Relaxed crystal structures

CsBa2Br5 (P21/c), relaxed in r2SCAN+rVV10:
{"group": "P2_1/c", "cell": {"a": 9.982, "b": 8.63, "c": 13.647, "beta": 89.82}, "sites": [["Cs", "4e", 0.5096, 0.0615, 0.1662], ["Ba", "4e", -0.0019, 0.0353, 0.176], ["Ba", "4e", 0.2498, 0.4271, 0.9906], ["Br", "4e", 0.9589, 0.1674, 0.4055], ["Br", "4e", 0.2177, 0.0436, 0.9987], ["Br", "4e", 0.5414, 0.1813, 0.423], ["Br", "4e", 0.2271, 0.3113, 0.2217], ["Br", "4e", 0.7847, 0.3389, 0.1911]]}

BaBr2 (Fm-3m), relaxed in r2SCAN:
{"group": "Fm-3m", "cell": {"a": 7.725}, "sites": [["Ba", "4a", 0, 0, 0], ["Br", "8c", 0.25, 0.25, 0.25]]}

BaBrCl (Pnma), relaxed in r2SCAN+rVV10:
{"group": "Pnma", "cell": {"a": 8.131, "b": 4.798, "c": 9.479}, "sites": [["Ba", "4c", 0.2639, 0.25, 0.1223], ["Cl", "4c", 0.1435, 0.25, 0.433], ["Br", "4c", 0.0295, 0.25, 0.8279]]}

BaBr2 (Pbca), relaxed in r2SCAN:
{"group": "Pbca", "cell": {"a": 15.223, "b": 8.057, "c": 7.64}, "sites": [["Ba", "8c", 0.1127, 0.4588, 0.2657], ["Br", "8c", 0.1982, 0.1041, 0.1588], ["Br", "8c", 0.9725, 0.2636, 0.0011]]}

BaBrCl (P4/nmm), relaxed in r2SCAN:
{"group": "P4/nmm", "origin": 2, "cell": {"a": 5.331, "c": 7.526}, "sites": [["Ba", "2c", 0.25, 0.25, 0.2366], ["Cl", "2a", 0.75, 0.25, 0], ["Br", "2b", 0.75, 0.25, 0.5]]}

Ba2SrBr6 (Immm), relaxed in r2SCAN+rVV10:
{"group": "Immm", "cell": {"a": 5.353, "b": 16.001, "c": 7.573}, "sites": [["Sr", "2a", 0, 0, 0], ["Ba", "4g", 0, 0.3345, 0], ["Br", "4j", 0.5, 0, 0.2394], ["Br", "8l", 0, 0.1627, 0.245]]}

BaBr2 (Fm-3m), relaxed in r2SCAN+rVV10:
{"group": "Fm-3m", "cell": {"a": 7.664}, "sites": [["Ba", "4a", 0, 0, 0], ["Br", "8c", 0.25, 0.25, 0.25]]}

KBa2Br5 (P21/c), relaxed in r2SCAN:
{"group": "P2_1/c", "cell": {"a": 9.674, "b": 8.632, "c": 13.866, "beta": 90.15}, "sites": [["K", "4e", 0.5037, 0.025, 0.1744], ["Ba", "4e", -0.0008, 0.0254, 0.1766], ["Ba", "4e", 0.2547, 0.4261, 0.9927], ["Br", "4e", 0.959, 0.1635, 0.4013], ["Br", "4e", 0.2316, 0.0409, 0.9983], ["Br", "4e", 0.5408, 0.1642, 0.3982], ["Br", "4e", 0.2365, 0.301, 0.2199], ["Br", "4e", 0.7773, 0.3289, 0.1848]]}

CsBa2Br3Cl2 (P21/c), relaxed in r2SCAN+rVV10:
{"group": "P2_1/c", "cell": {"a": 9.917, "b": 8.46, "c": 13.225, "beta": 90.53}, "sites": [["Cs", "4e", 0.5224, 0.0778, 0.1576], ["Ba", "4e", 0.9971, 0.0427, 0.171], ["Ba", "4e", 0.2489, 0.4206, 0.9824], ["Br", "4e", 0.9509, 0.1738, 0.4101], ["Cl", "4e", 0.2137, 0.0503, 1], ["Br", "4e", 0.5467, 0.1844, 0.4214], ["Br", "4e", 0.2307, 0.311, 0.2259], ["Cl", "4e", 0.8012, 0.3447, 0.189]]}
